Relaxed point defects in SiAlS (R-3m)

Each is one defect in a periodic cell, named by the atoms that it adds and removes. Nearby atoms may have rearranged, and its site needn't be the most stable one. Unless it was free, the lattice is the bulk crystal's, which may come from another functional.

One S vacancy (Al24S23Si24), relaxed in r2SCAN:
71
Lattice="3.7059 -4.2792 -11.115 -11.1177 -6.4188 0 11.1177 19.2565 0" pbc="T T T"
Si -3.71 -6.416 -10.671
Si -1.851 -3.216 -10.67
Si 1.88 -3.224 -10.707
Si 0.005 0.003 -10.671
Si 3.707 -0.001 -10.688
Si 1.849 3.212 -10.674
Si 5.563 3.211 -10.67
Si 3.706 6.449 -10.705
Si 7.411 6.422 -10.684
Si 5.534 9.614 -10.707
Si 9.266 9.623 -10.673
Si 11.119 12.839 -10.688
Al 2.014 -3.302 -8.269
Al 3.707 -0.014 -8.255
Al 7.399 6.428 -8.252
Al 3.706 6.602 -8.268
Al 5.4 9.537 -8.27
Al 11.131 12.845 -8.256
Al -3.721 -6.437 -8.24
Al -1.827 -3.215 -8.239
Al 0.017 -0.018 -8.24
Al 1.862 3.233 -8.242
Al 5.551 3.232 -8.239
Al 9.241 9.624 -8.241
S -3.706 -4.28 -7.29
S -1.854 -1.069 -7.296
S 1.885 -1.129 -7.318
S 0.001 2.141 -7.292
S 3.706 2.137 -7.296
S 1.888 5.405 -7.318
S 5.524 5.405 -7.317
S 7.346 8.562 -7.318
S 5.528 11.709 -7.318
S 9.268 11.769 -7.297
S 11.186 14.979 -7.318
S -7.401 -6.412 -3.821
S -5.565 -3.211 -3.798
S -1.851 -3.221 -3.821
S -3.714 0.005 -3.821
S 0.002 -0.001 -3.837
S -1.863 3.215 -3.822
S 1.863 3.218 -3.821
S -0.001 6.426 -3.796
S 3.706 6.426 -3.818
S 1.86 9.614 -3.822
S 5.561 9.622 -3.796
S 7.411 12.837 -3.818
Al -5.562 -1.066 -2.852
Al -1.857 -1.073 -2.886
Al 0.001 2.147 -2.888
Al -1.857 5.351 -2.851
Al 1.856 5.354 -2.852
Al 1.861 11.765 -2.887
Al 5.562 11.77 -2.851
Al 7.411 14.973 -2.853
Al -7.419 -4.282 -2.838
Al -3.697 2.134 -2.837
Al 0.002 8.567 -2.838
Al 3.707 8.555 -2.839
Si -1.861 -1.075 -0.463
Si 0.001 2.15 -0.464
Si 1.862 11.762 -0.463
Si -7.418 -4.283 -0.395
Si -5.562 -1.071 -0.422
Si -3.698 2.136 -0.394
Si -1.852 5.352 -0.421
Si 1.854 5.353 -0.421
Si 0.002 8.568 -0.395
Si 3.71 8.558 -0.412
Si 5.562 11.765 -0.421
Si 7.41 14.977 -0.422
